Relaxed structures: amorphous Zr64Hf16Al12Si8 oxynitride with 45% N

A learned potential made each cell by melting and quenching, and DFT then relaxed it at 0 K.

A cell of the glass, with its volume free (Al5Hf6N27O33Si3Zr24), relaxed in r2SCAN+rVV10:
98
Lattice="10.771 0 0 0 10.771 0 0 0 10.771" pbc="T T T"
O 9.967 5.085 0.003
O 2.076 5.453 0.026
N 7.199 0.886 0.113
O 7.117 3.958 0.065
N 2.139 10.677 0.116
O 1.772 2.635 0.193
O 4.75 2.205 0.363
N 0.096 7.723 0.533
Zr 3.501 3.892 0.639
N 9.659 2.555 0.665
Zr 5.96 5.683 0.964
O 4.894 10.201 0.964
N 10.435 10.523 0.987
N 8.163 8.675 1.111
Zr 0.921 6.118 1.624
N 8.005 6.075 1.629
Si 1.287 10.681 1.576
Zr 8.76 0.819 1.662
Zr 8.587 4.122 1.812
Hf 0.604 2.854 1.904
N 5.849 7.579 1.989
Zr 4.012 8.385 2.007
Zr 5.592 1.095 2.063
N 4.803 4.481 2.102
O 2.778 6.868 2.34
Si 7.536 7.587 2.325
Hf 10.029 8.729 2.268
O 2.174 4.14 2.374
O 7.268 2.475 2.536
O 1.512 9.331 2.474
O 10.508 4.667 2.558
O 1.375 1.132 2.699
O 7.05 -0.001 3.052
O 9.8 2.168 3.116
O 4.128 1.145 3.313
N 0.221 7.21 3.345
O 9.747 10.314 3.549
N 8.382 7.928 3.745
Hf 3.548 4.852 3.777
O 3.684 9.205 3.858
N 8.293 4.529 4.008
Al 7.899 2.7 4.235
Hf 1.818 8.081 4.3
Al 3.382 0.082 4.493
O 5.106 6.01 4.53
Zr 9.688 6.008 4.488
Zr 10.74 1.083 4.679
Zr 8.001 9.836 4.722
N 2.498 6.243 4.86
O 1.744 10.462 5.229
N 8.782 1.42 5.338
Zr 6.745 5.232 5.308
O 0.967 2.611 5.403
O 3.595 3.742 5.544
N 6.538 3.173 5.625
O 4.228 0.599 5.974
O 6.657 8.894 5.974
N 8.275 6.379 6.216
O 0.957 8.141 6.199
N 10.759 5.291 6.322
Zr 3.886 6.575 6.313
O 9.185 9.488 6.346
Zr 1.744 3.935 6.747
Zr 4.897 2.371 6.753
N 3.765 8.538 6.753
Zr 7.985 2.312 7.007
O 5.591 5.596 7.132
Hf 2.07 9.573 7.19
Zr 5.364 9.9 7.176
Si 9.344 5.538 7.289
N 6.602 0.873 7.391
Al 0.803 6.842 7.463
Zr 8.241 8.235 7.504
N 2.444 5.835 7.701
O 3.178 2.634 7.916
N 8.5 4.281 8.111
O 0.924 0.119 8.352
N 9.856 6.781 8.356
O 0.75 3.103 8.471
O 5.967 2.998 8.61
O 9.1 1.709 8.659
O 1.565 8.211 8.713
N 6.537 9.292 8.718
O 3.631 10.652 8.664
Zr 6.476 5.048 8.818
Zr 7.91 0.118 9.114
Zr 2.084 1.513 9.232
N 9.17 9.218 9.257
Hf 9.871 3.428 9.55
Zr 3.138 6.549 9.577
N 6.991 6.799 9.837
Zr 0.277 9.417 9.95
N 4.645 5.155 10.095
Al 6.288 2.451 10.287
Al 3.699 9.965 10.318
Zr 9.08 6.937 10.436
N 4.094 8.173 10.535
Zr 6.355 8.674 10.665

A cell of the glass, with its volume free (Al4Hf7N28O34Si3Zr25), relaxed in r2SCAN+rVV10:
101
Lattice="10.7763 0 0 0 10.7763 0 0 0 10.7763" pbc="T T T"
Zr 3.238 1.897 0.13
N 9.805 7.056 0.067
O 3.658 10.768 0.139
O 4.115 8.35 0.266
O 8.553 1.273 0.422
N 1.59 7.821 0.497
Si 8.133 10.451 0.491
N 10.011 4.05 0.602
N 4.418 5.621 0.735
O 7.234 7.314 0.763
O 6.552 10.269 0.773
N 7.194 4.194 0.926
Si 0.968 4.079 0.956
Zr 8.579 5.866 1.324
Zr 0.169 0.622 1.36
N 1.529 2.446 1.398
N 9.24 9.824 1.642
Zr 3.043 6.739 1.747
Zr 10.722 8.267 1.777
N 4.408 1.813 1.884
Hf 8.457 2.855 1.89
Zr 5.253 3.811 1.905
Zr 4.938 10.554 1.916
N 1.477 5.254 2.097
N 1.243 10.12 2.312
O 9.686 1.442 2.837
O 9.574 6.815 2.781
O 4.158 8.637 2.776
N 6.802 3.016 3.266
O 6.381 0.278 3.378
N 9.324 4.16 3.377
O 1.158 7.648 3.434
Zr 2.539 2.216 3.485
O 3.864 6.208 3.614
Zr 0.294 5.451 3.708
Zr 8.397 10.3 3.714
N 4.1 3.532 3.775
Hf 2.524 9.375 3.786
N 3.521 0.412 4.007
O 7.159 8.697 4.107
O 6.977 6.105 4.222
Zr 5.397 1.76 4.444
Zr 5.272 7.536 4.431
Zr 10.247 2.536 4.581
N 1.241 3.798 4.63
Zr 7.602 4.259 4.726
N 9.758 9.005 4.773
O 0.973 1.095 4.871
Zr 3.163 4.825 5.206
Al 0.487 7.825 5.169
N 8.927 0.873 5.309
O 1.793 6.516 5.529
Hf 8.281 7.61 5.474
O 10.064 6.393 5.576
N 4.119 8.841 5.55
N 1.57 9.211 5.768
N 3.343 2.514 6.008
O 6.527 2.845 5.978
Zr 10.6 10.555 6.025
O 4.519 6.194 6.103
Zr 3.049 0.136 6.212
N 9.311 3.48 6.192
O 6.42 7.833 6.31
N 5.1 0.565 6.359
O 7.825 5.701 6.627
Al 9.511 5.18 6.88
Zr 2.914 7.667 6.935
Zr 8.163 1.86 7.185
Zr 5.498 9.518 7.208
O 1.437 0.767 7.407
Zr 1.849 2.973 7.373
O 2.534 4.865 7.448
Zr 4.918 2.347 7.501
O 7.316 10.505 7.481
Hf 6.033 6.243 7.62
N 8.978 8.31 7.578
N 9.693 0.362 7.947
O 5.377 4.308 8.087
N 3.595 9.491 8.083
Si 8.623 9.861 8.167
O 10.197 5.386 8.502
O 6.538 1.905 8.612
O 1.574 7.838 8.562
Al 0.397 0.857 8.819
N 3.251 2.546 8.819
O 8.587 3.238 8.823
O 4.251 6.584 8.776
O 6.311 8.109 8.822
O 0.388 2.594 8.952
Zr 3.599 4.706 9.425
N 7.142 5.762 9.361
Zr 8.356 7.427 9.401
Al 10.071 3.843 9.52
Zr 6.816 3.74 9.701
Hf 0.767 6.559 9.847
O 8.427 9.648 9.825
Hf 2.632 9.237 9.963
O 1.031 0.004 10.205
N 1.695 4.728 10.267
Hf 5.525 7.112 10.534
O 4.834 3.304 10.602

A cell of the glass, with its volume free (Al5Hf6N27O33Si3Zr24), relaxed in r2SCAN+rVV10:
98
Lattice="10.6783 0 0 0 10.6783 0 0 0 10.6783" pbc="T T T"
Zr 2.775 1.184 0.049
N 7.701 7.237 0.053
Hf 4.409 8.803 0.261
O 10.131 2.595 0.365
O 2.012 5.499 0.412
N 7.67 4.459 0.549
O 0.143 7.631 0.626
O 5.905 10.411 0.559
O 1.909 2.847 0.865
O 1.036 0.206 1.006
Zr 8.987 6.016 0.981
O 4.279 2.243 1.086
O 3.596 10.432 1.307
N 4.707 5.274 1.363
Zr 8.115 2.637 1.538
N 2.848 7.92 1.52
Zr 9.777 9.316 1.647
Al 1.401 6.766 1.779
O 5.482 7.915 1.79
Hf 3.336 3.946 2.003
N 9.201 0.583 2.158
Zr 5.317 0.793 2.188
Zr 0.354 1.845 2.233
Al 4.132 6.761 2.371
O 10.569 5.927 2.499
Zr 2.349 9.621 2.725
N 6.729 2.091 2.97
O 0.544 8.551 3.029
N 8.488 8.573 3.014
N 9.554 3.231 3.114
N 2.576 5.699 3.194
N 1.686 3.054 3.301
O 3.784 0.751 3.656
N 6.199 10.123 3.682
Zr 8.111 0.194 3.832
O 1.112 0.47 3.762
O 4.299 3.486 3.847
Zr 6.56 8.049 3.778
O 5.218 6.458 3.892
Zr 0.637 4.719 4.018
N 3.374 8.887 4.301
Zr 9.921 7.884 4.636
Si 8.853 3.121 4.674
Hf 2.674 2.146 4.776
O 7.655 4.251 4.835
Zr 6.024 2.886 4.912
Zr 3.877 5.358 4.921
O 8.04 7.055 5.083
O 9.565 9.97 5.166
Zr 4.716 10.232 5.212
Al 0.551 10.517 5.33
N 7.991 1.739 5.368
O 10.181 3.48 5.548
N 0.275 6.243 5.479
O 5.782 8.553 5.727
Si 2.717 8.435 5.787
O 1.108 8.86 5.776
N 2.309 4.02 5.929
O 4.587 1.715 5.968
N 1.462 1.146 6.251
N 5.379 4.499 6.277
N 3.269 6.902 6.341
Hf 7.184 5.711 6.402
Zr 1.628 5.728 6.932
N 3.518 9.527 6.897
Al 8.003 1.245 7.154
Hf 0.424 2.688 7.202
Zr 4.897 7.897 7.696
N 8.313 4.859 7.766
N 6.757 7.163 7.836
O 6.53 2.157 7.897
Zr 4.464 3.407 7.903
Zr 2.344 0.201 7.962
N 9.336 2.139 8.038
O 0.328 4.567 8.062
N 7.812 10.421 8.226
O 9.747 7.509 8.442
O 0.413 10.181 8.358
Al 9.675 5.738 8.481
O 4.029 1.33 8.943
N 2.961 4.514 8.855
O 1.712 6.893 8.871
Hf 7.902 8.398 8.978
N 1.307 1.954 9.061
O 5.542 9.226 9.129
Zr 7.694 3.482 9.165
O 5.751 4.251 9.218
Zr 6.257 0.551 9.349
Zr 0.662 8.56 9.534
Zr 9.75 0.916 9.649
Si 2.905 5.994 9.708
N 4.28 6.984 9.689
O 2.585 9.69 9.716
Zr 0.948 3.843 10.05
O 10.038 5.226 10.144
O 9.483 9.558 10.262
N 7.743 1.667 10.362
Zr 5.978 5.819 10.626

A cell of the glass, with its volume free (Al4Hf6N28O34Si3Zr26), relaxed in r2SCAN+rVV10:
101
Lattice="10.8546 0 0 0 10.8546 0 0 0 10.8546" pbc="T T T"
Zr 6.897 6.511 0.034
Zr 4.084 4.664 0.234
O 6.185 0.487 0.295
Hf 1.733 7.272 0.343
N 2.691 0.373 0.379
O 8.354 7.976 0.638
O 0.12 2.126 0.736
Si 2.931 1.976 0.929
Al 9.738 6.796 0.852
O 4.496 2.565 1.082
O 8.521 5.514 1.057
Zr 0.401 0.044 1.184
O 7.671 2.676 1.353
N 5.717 5.355 1.373
N 2.688 5.519 1.55
Zr 3.698 9.665 1.606
O 0.226 4.409 1.658
N 5.46 8.474 1.983
N 0.35 6.922 2.075
O 2.759 7.99 2.222
Zr 6.093 1.603 2.303
Si 1.224 5.489 2.448
O 10.257 9.464 2.352
N 2.154 2.107 2.455
Zr 7.635 4.424 2.555
O 10.053 1.07 2.7
O 1.9 10.238 2.709
Zr 4.753 6.704 2.756
N 7.253 0.097 2.924
Zr 0.155 2.799 2.989
O 4.516 0.12 3.061
Zr 0.958 8.498 3.377
N 6.371 3.067 3.792
N 6.636 5.894 3.813
Zr 6.003 9.553 3.811
Hf 9.092 10.489 3.754
N 9.193 3.792 3.894
O 1.203 4.728 3.897
O 7.959 8.75 4.102
Zr 2.379 0.863 4.193
O 4.733 7.862 4.545
Al 5.732 4.548 4.739
O 9.846 6.521 4.736
N 4.003 5.061 4.882
Zr 7.976 6.979 4.901
N 1.007 2.312 4.999
N 1.799 7.789 5.037
N 0.206 10.289 5.041
O 3.791 1.93 5.337
Hf 7.909 2.758 5.282
N 8.644 0.857 5.408
Zr 10.534 4.806 5.526
Hf 2.586 3.702 5.588
O 3.055 10.33 5.718
Zr 3.474 6.854 5.816
N 6.191 10.055 6.053
O 6.787 4.429 6.253
Zr 10.523 1.148 6.359
Zr 1.36 9.267 6.39
N 1.523 5.283 6.493
Zr 4.597 0.467 6.646
N 9.534 3.17 6.579
O 7.808 7.567 6.801
Al 7.597 0.362 6.95
O 6.429 1.765 6.961
N 5.079 6.87 7.34
O 9.874 5.733 7.442
O 2.716 3.257 7.548
O 2.451 7.772 7.682
Zr 6.363 8.79 7.736
O 9.242 0.286 7.794
O 10.642 8.134 7.789
Zr 5.959 5.176 8.019
N 1.075 10.733 8.032
Al 8.947 7.157 8.129
Zr 1.008 6.38 8.154
O 4.278 9.469 8.162
Zr 8.911 4.039 8.316
N 3.98 1.146 8.664
N 6.829 10.634 8.682
Si 3.412 2.741 8.867
N 7.678 5.815 8.968
O 8.487 8.681 8.993
Hf 10.242 9.856 9.015
O 4.885 3.547 9.072
Hf 4.018 7.452 9.052
Zr 2.71 10.387 9.301
Zr 6.024 1.485 9.364
O 7.656 2.734 9.375
N 10.277 3.323 9.496
N 2.551 5.975 9.687
O 5.145 5.922 9.832
O 6.029 8.257 9.882
N 0.023 6.335 10.27
N 2.595 3.039 10.373
Zr 0.805 4.191 10.582
O 3.272 8.649 10.561
O 0.779 9.296 10.574
N 9.33 0.023 10.7
Zr 7.428 9.703 10.661
Zr 9.068 2.055 10.822

A cell of the glass, with its volume free (Al5Hf6N27O33Si3Zr24), relaxed in r2SCAN+rVV10:
98
Lattice="10.8046 0 0 0 10.8046 0 0 0 10.8046" pbc="T T T"
Zr 6.597 1.862 0.049
O 5.106 0.598 0.12
Zr 8.086 4.959 0.296
O 3.449 3.823 0.367
O 7.586 8.689 0.596
O 8.325 0.607 0.996
Al 5.005 4.367 1.048
N 4.523 6.17 1.018
O 1.462 6.466 1.08
O 0.235 9.622 1.139
Al 9.179 2.508 1.439
O 0.041 1.8 1.537
O 7.406 2.754 1.922
N 9.901 7.386 1.892
N 9.56 4.294 1.98
O 7.221 5.752 2.031
O 5.641 8.329 1.987
O 4.951 3.326 2.494
Zr 0.314 5.64 2.468
Zr 7.845 7.723 2.49
Al 7.832 0.002 2.611
Al 10.454 9.013 2.743
Si 0.961 2.351 2.806
Al 4.7 6.84 2.762
O 6.081 0.123 2.925
N 1.555 3.933 2.919
O 2.34 1.483 3.077
O 3.504 8.036 3.376
N 8.706 9.444 3.42
Zr 6.273 2.165 3.64
Zr 8.286 4.761 3.618
O 8.243 1.236 3.816
Zr 3.346 3.564 3.889
O 4.194 5.454 3.902
Zr 5.088 9.398 3.919
O 0.139 1.874 4.183
O 0.926 6.72 4.183
N 6.064 7.481 4.21
N 0.644 9.722 4.162
N 8.733 6.643 4.373
O 4.512 1.931 4.652
N 7.038 3.7 4.844
Zr 1.846 0.467 4.868
O 9.949 4.322 4.886
Zr 2.212 8.128 4.945
Zr 9.555 0.12 5.05
O 3.373 9.932 5.063
Hf 10.396 6.125 5.602
Zr 7.616 8.036 5.601
O 6.203 9.708 5.626
Hf 5.147 6.159 5.708
N 2.447 2.792 5.937
Zr 0.314 2.985 6.114
O 8.909 2.093 6.341
Si 7.468 2.986 6.309
N 0.413 0.647 6.449
O 6.4 1.686 6.425
N 3.37 6.958 6.421
N 8.894 9.623 6.552
Hf 4.332 2.211 6.711
N 4.823 4.351 6.669
N 0.962 5.024 6.692
O 1.201 8.498 6.802
N 6.721 6.789 6.99
Zr 2.873 4.845 7.435
O 9.585 6.533 7.355
Zr 6.383 10.598 7.485
Zr 10.764 9.839 7.735
N 4.442 0.321 7.757
N 7.533 3.761 7.832
O 10.588 3.191 8.125
Zr 2.688 8.01 8.277
Zr 8.872 2.268 8.574
Hf 5.915 4.851 8.593
Zr 0.056 5.205 8.648
O 3.967 3.057 8.659
Zr 8.194 7.292 8.663
O 4.034 5.997 8.927
O 6.865 9.064 8.925
N 7.332 0.905 9.105
N 1.417 6.836 9.249
N 9.634 8.76 9.335
N 1.66 9.787 9.296
O 10.005 0.564 9.355
N 1.824 4.266 9.363
Zr 3.696 10.787 9.618
O 4.098 8.683 9.777
Si 2.82 3.003 9.886
N 6.82 6.315 9.869
N 9.539 6.056 10.056
Hf 8.283 10.081 10.098
N 2.366 1.467 10.299
O 8.787 2.976 10.518
N 6.163 3.855 10.497
Zr 0.74 0.305 10.628
Hf 2.797 5.756 10.585
Zr 10.801 7.735 10.744
Zr 5.661 7.787 10.777

A cell of the glass, with its volume free (Al5Hf6N27O33Si3Zr24), relaxed in r2SCAN+rVV10:
98
Lattice="10.7658 0 0 0 10.7658 0 0 0 10.7658" pbc="T T T"
O 3.086 0.043 0.064
Zr 9.153 5.228 0.115
N 6.859 9.084 0.134
O 8.061 1.135 0.262
Zr 3.857 1.881 0.345
O 5.561 0.611 0.56
O 8.119 6.877 0.653
O 10.003 9.305 0.829
O 1.992 7.746 0.855
N 5.498 3.201 1.035
O 8.208 3.624 1.022
Zr 1.182 3.96 1.192
Zr 4.403 4.948 1.235
N 10.588 5.51 1.67
Zr 6.465 7.628 1.722
O 4.718 8.736 1.733
Zr 7.152 10.729 1.716
O 0.088 2.293 1.769
O 1.184 10.347 2.111
O 2.63 5.236 2.211
N 3.161 2.066 2.297
Si 10.469 9.653 2.335
N 5.983 5.59 2.407
Hf 6.889 3.62 2.568
Zr 1.771 6.995 2.751
O 7.597 8.939 2.769
O 7.776 1.75 3.034
Al 1.912 0.914 3.073
O 9.479 10.662 3.147
N 5.628 0.346 3.239
O 10.643 8.327 3.292
Si 4.353 1.524 3.439
Zr 9.747 5.679 3.593
Zr 9.763 2.142 3.68
N 8.094 4.484 3.928
Zr 4.412 9.44 3.902
O 5.329 2.733 4.123
O 5.687 7.717 4.216
N 2.729 8.084 4.205
O 0.763 1.379 4.348
O 10.636 3.878 4.287
N 3.254 0.544 4.368
N 0.797 6.23 4.514
Hf 6.685 5.942 4.573
Zr 8.656 9.032 4.639
O 4.649 5.433 4.932
Zr 6.893 1.163 4.985
N 8.531 6.986 5.039
O 8.86 1.813 5.461
O 2.599 3.685 5.467
Zr 0.943 8.042 5.561
N 7.31 10.071 5.676
Zr 0.837 4.609 5.896
Zr 4.126 7.207 5.863
Zr 2.149 1.572 6.018
N 4.631 9.272 5.987
O 10.18 9.349 6.018
Zr 4.789 3.813 6.159
N 6.707 5.328 6.601
O 3.972 1.844 6.85
N 6.571 2.259 6.803
O 0.116 6.559 6.932
O 2.425 7.797 6.916
Al 8.407 2.646 7.006
N 9.535 4.186 7.148
Zr 8.659 6.146 7.074
N 1.631 10.688 7.106
Zr 6.519 9.159 7.431
N 1.223 3.18 7.602
Zr 3.326 9.595 7.586
N 4.221 4.839 7.791
O 4.965 7.616 7.786
Al 5.322 1.382 7.877
Hf 10.411 10.483 8.036
N 7.507 7.423 8.288
N 9.403 1.881 8.428
Si 10.45 3.294 8.352
Zr 5.901 5.908 8.492
O 8.421 9.881 8.472
N 5.197 10.404 8.504
Al 0.457 6.985 8.64
Hf 2.559 4.265 8.815
N 0.122 8.735 9.071
O 5.102 2.345 9.322
N 1.842 6.045 9.266
O 9.645 6.402 9.26
O 7.233 4.585 9.549
O 3.17 8.714 9.547
N 0.486 0.51 9.833
Hf 8.657 8.358 9.835
N 10.641 3.726 10.072
Al 2.925 7.1 10.219
Zr 6.827 2.746 10.318
Hf 4.897 9.671 10.526
Zr 9.959 1.738 10.605
O 4.567 6.386 10.55
Zr 1.322 9.646 10.634
N 2.867 3.672 10.734
